Relaxed point defects in NbHf3NC3 (Pm-3m)

Each is one defect in a periodic cell, named by the atoms that it adds and removes. Nearby atoms may have rearranged, and its site needn't be the most stable one. Unless it was free, the lattice is the bulk crystal's, which may come from another functional.

Cu in place of one Hf atom (C27CuHf26N9Nb9), relaxed in r2SCAN:
72
Lattice="0 -4.5677 -9.1355 -9.1355 0 4.5677 -4.5677 9.1355 0" pbc="T T T"
C -2.282 -0.011 -9.127
Hf -4.62 -2.292 -6.851
N -2.41 -2.288 -6.851
Hf -2.263 -0.056 -6.852
C -4.575 -0.002 -6.852
N -6.854 2.284 -6.845
Hf -4.567 2.26 -6.843
C -4.567 4.533 -6.847
Hf -6.838 4.611 -6.849
C -9.139 -2.284 -4.604
C -4.568 -2.284 -4.568
Hf -2.25 -2.283 -4.616
C -6.862 -0.008 -4.559
Nb -4.565 -0.035 -4.569
C -2.276 -0.011 -4.578
C -9.136 2.284 -4.568
Hf -6.852 2.284 -4.568
C -4.567 2.284 -4.567
C -11.428 4.578 -4.557
Nb -9.138 4.603 -4.566
C -6.841 4.576 -4.576
Nb -4.567 4.617 -4.622
Nb -9.133 -4.515 -4.503
Hf -6.885 -2.285 -4.52
Nb -9.136 -0.049 -4.514
Hf -11.417 2.283 -4.536
C -4.564 6.852 -4.531
Cu -9.135 -2.284 -2.284
N -6.725 -2.28 -2.285
C -9.137 0.035 -2.288
Hf -6.866 -0.043 -2.286
C -4.561 0.005 -2.283
Hf -2.26 0.006 -2.285
N -11.419 2.284 -2.284
Hf -9.136 2.308 -2.293
N -6.85 2.284 -2.29
Hf -4.558 2.285 -2.297
N -2.287 2.281 -2.288
Hf -11.441 4.623 -2.283
C -9.128 4.57 -2.283
Hf -6.827 4.583 -2.293
C -4.564 4.569 -2.277
Hf -9.083 6.859 -2.284
N -6.833 6.857 -2.282
Hf -4.556 6.857 -2.253
Nb -9.138 -0.053 -0.064
C -6.858 -0.009 -0.012
Nb -4.568 0 0
C -2.277 0.009 0.012
Hf -11.422 2.285 -0.032
C -9.137 2.289 -0.008
Hf -6.868 2.275 -0.029
C -4.573 2.283 -0.005
Hf -2.264 2.282 0.04
Nb -4.566 4.543 0.023
C -11.421 4.579 -0.009
Nb -9.137 4.592 -0.023
C -6.852 4.568 0
C -4.566 6.846 0.008
Hf -11.439 6.853 -0.04
C -9.13 6.852 0.005
Hf -6.835 6.86 0.029
C -9.135 0 2.284
Hf -6.876 -0.006 2.285
Hf -9.147 2.278 2.253
N -6.87 2.278 2.282
Hf -11.419 4.568 2.284
C -9.139 4.567 2.277
Hf -6.876 4.553 2.293
N -11.417 6.855 2.288
Hf -9.145 6.85 2.297
C -9.142 9.131 2.283

Cu in place of one Nb atom (C27CuHf27N9Nb8), relaxed in r2SCAN:
72
Lattice="0 -4.5677 -9.1355 -9.1355 0 4.5677 -4.5677 9.1355 0" pbc="T T T"
N -2.277 -2.291 -6.858
Hf -2.287 -0.001 -6.866
N -6.843 2.288 -6.855
Hf -4.566 2.309 -6.876
Hf -6.818 4.568 -6.88
Hf -4.567 -2.298 -6.849
C -4.568 -0.006 -6.844
C -4.563 4.567 -6.762
Hf -6.877 -2.308 -4.57
C -4.562 -2.276 -4.567
Hf -2.269 -2.281 -4.569
C 0 -2.284 -4.568
C -9.135 -2.194 -4.572
Nb -9.147 0.032 -4.572
C -6.848 0.006 -4.572
Nb -4.562 -0.006 -4.574
C -2.291 0.001 -4.574
Hf -11.447 2.317 -4.568
C -9.129 2.294 -4.571
Hf -6.837 2.292 -4.572
C -4.563 2.28 -4.562
Hf -2.284 2.284 -4.568
C -11.33 4.572 -4.567
Nb -9.103 4.572 -4.579
C -6.842 4.571 -4.562
Nb -4.563 4.579 -4.535
Hf -9.136 -2.312 -2.317
N -6.856 -2.287 -2.292
Hf -4.568 -2.284 -2.284
C -9.139 0.006 -2.294
Hf -6.86 -0.004 -2.299
C -4.574 -0.005 -2.287
Hf -2.26 -0.002 -2.258
N -11.422 2.292 -2.288
Hf -9.14 2.299 -2.292
N -6.852 2.284 -2.284
Hf -4.564 2.269 -2.275
N -2.281 2.276 -2.279
Hf -11.444 4.57 -2.309
C -9.13 4.572 -2.28
Hf -6.843 4.572 -2.269
C -4.564 4.562 -2.274
N -6.847 6.855 -2.276
Hf -4.567 6.88 -2.25
Nb -9.14 -0.012 -0.032
C -6.862 -0.003 -0.006
Nb -4.6 -0.004 0.012
C -2.373 -0.005 0
Cu 0 0 0
C -9.14 2.287 -0.006
Hf -6.866 2.275 0.004
C -4.574 2.274 0.003
Hf -2.256 2.25 0
Nb -4.556 4.535 0.004
C -11.412 4.567 0.006
Nb -9.142 4.574 0.006
C -6.855 4.562 0.005
C -2.284 4.568 0
Hf -11.434 6.849 0.001
C -9.142 6.844 -0.001
C -4.568 6.762 0.005
Hf -6.826 6.876 0.002
C -9.14 0 2.194
Hf -6.885 0 2.312
C -4.568 0 2.284
Hf -9.138 2.258 2.308
N -6.86 2.279 2.287
Hf -11.416 4.569 2.298
C -9.135 4.574 2.276
Hf -6.852 4.568 2.284
N -11.426 6.858 2.291
Hf -9.137 6.866 2.281

Cu in place of one C atom (C26CuHf27N9Nb9), relaxed in r2SCAN:
72
Lattice="0 -4.5677 -9.1355 -9.1355 0 4.5677 -4.5677 9.1355 0" pbc="T T T"
N -2.285 -2.285 -6.851
C -4.568 0 -6.852
N -6.85 2.285 -6.852
Hf -4.554 2.293 -6.859
Hf -6.852 4.568 -6.852
Hf -4.582 -2.293 -6.845
Hf -2.275 -0.013 -6.837
C -4.573 4.566 -6.841
C -9.139 -2.281 -4.57
C -4.56 -2.276 -4.567
Hf -2.281 -2.267 -4.572
C -0.001 -2.284 -4.568
Hf -6.854 -2.132 -4.57
Nb -9.135 0 -4.568
C -6.843 0.02 -4.57
Nb -4.545 -0.004 -4.579
C -2.286 -0.002 -4.568
Hf -11.417 2.132 -4.565
C -9.132 2.281 -4.566
Hf -6.85 2.265 -4.568
C -4.567 2.287 -4.563
Hf -2.28 2.273 -4.557
Cu -11.419 4.568 -4.568
Nb -8.975 4.576 -4.57
C -6.821 4.569 -4.565
Nb -4.598 4.569 -4.572
Hf -9.122 -2.294 -2.297
N -6.849 -2.266 -2.272
Hf -4.576 -2.291 -2.295
C -9.137 0 -2.285
Hf -6.854 0.01 -2.265
C -4.567 0.004 -2.287
Hf -2.285 -0.003 -2.302
N -11.422 2.265 -2.265
Hf -9.147 2.294 -2.293
N -6.844 2.29 -2.286
Hf -4.568 2.284 -2.284
N -2.292 2.278 -2.281
C -9.13 4.567 -2.276
Hf -6.851 4.57 -2.266
C -4.568 4.564 -2.281
N -6.852 6.852 -2.284
Hf -4.559 6.859 -2.273
Hf -11.413 4.569 -2.129
Nb -9.162 -0.008 -0.005
C -6.852 0.004 -0.021
Nb -4.538 -0.001 0.004
C -2.314 -0.001 -0.003
Nb -0.16 -0.009 0.002
C -9.135 2.284 0
Hf -6.856 2.295 -0.011
C -4.569 2.281 -0.004
Hf -2.285 2.303 0
C -2.293 4.548 0.002
C -11.419 4.564 0.021
Nb -9.109 4.576 0.005
C -6.849 4.569 0
Nb -4.59 4.572 0.011
Hf -6.854 6.835 0.004
C -4.575 6.844 -0.001
Hf -11.419 6.852 0
C -9.135 6.852 0.001
Hf -6.858 -0.001 2.129
C -9.141 0.001 2.276
C -4.562 0.002 2.273
Hf -9.124 2.274 2.293
N -6.849 2.303 2.265
Hf -11.417 4.557 2.265
C -9.134 4.567 2.285
Hf -6.86 4.581 2.269
N -11.421 6.834 2.272
Hf -9.148 6.862 2.297

Cu in place of one N atom (C27CuHf27N8Nb9), relaxed in r2SCAN:
72
Lattice="0 -4.5677 -9.1355 -9.1355 0 4.5677 -4.5677 9.1355 0" pbc="T T T"
Hf -4.558 -2.289 -6.859
N -2.315 -2.286 -6.856
C -4.572 -0.001 -6.864
N -6.853 2.285 -6.851
C -4.589 4.546 -6.855
Hf -6.863 4.554 -6.851
Hf -2.291 0.01 -6.847
Hf -4.583 2.279 -6.843
Hf -6.855 -2.282 -4.707
C -9.157 -2.281 -4.589
C -4.551 -2.283 -4.589
Hf -2.284 -2.284 -4.568
C -6.848 0.021 -4.589
C -2.287 0 -4.566
Hf -11.414 2.277 -4.578
C -9.134 2.281 -4.568
Hf -6.852 2.295 -4.581
C -4.568 2.284 -4.568
Hf -2.283 2.273 -4.554
C -11.42 4.546 -4.584
C -6.849 4.567 -4.569
Nb -4.544 4.592 -4.589
Nb -9.112 -4.546 -4.544
Nb -9.114 -0.024 -4.544
Nb -4.591 -0.024 -4.546
Nb -9.161 4.593 -4.542
C -4.584 6.851 -4.546
Hf -9.274 -2.287 -2.285
Cu -6.852 -2.284 -2.284
C -9.157 0.016 -2.285
C -4.546 0.022 -2.281
Hf -2.273 0.013 -2.285
Hf -6.85 0.139 -2.287
N -11.424 2.253 -2.282
Hf -9.135 2.284 -2.284
N -6.847 2.315 -2.286
Hf -4.553 2.289 -2.293
N -2.283 2.283 -2.285
Hf -11.421 4.429 -2.281
C -9.114 4.551 -2.283
Hf -6.844 4.558 -2.289
C -4.564 4.569 -2.272
Hf -8.997 6.855 -2.282
N -6.82 6.853 -2.279
Hf -4.578 6.857 -2.277
Nb -9.11 -0.025 -0.025
C -6.851 0.021 0.016
Nb -4.592 -0.021 -0.024
C -2.284 0 0
C -9.137 2.287 0
Hf -6.857 2.291 0.01
C -4.569 2.296 -0.004
Hf -2.289 2.275 -0.015
C -11.422 4.546 0.022
Nb -9.157 4.591 -0.024
C -6.839 4.572 -0.001
Nb -4.568 4.568 0
C -2.296 4.564 0.001
C -9.114 6.848 0.021
C -4.567 6.839 0.004
Hf -6.847 6.861 0.015
Hf -11.416 6.85 0.139
C -9.136 0.002 2.287
Hf -6.852 0 2.284
C -4.567 -0.002 2.281
Hf -9.149 2.283 2.273
N -6.853 2.288 2.253
Hf -11.41 4.553 2.289
C -9.135 4.568 2.284
Hf -6.861 4.583 2.279
N -11.418 6.847 2.315
Hf -9.122 6.852 2.295
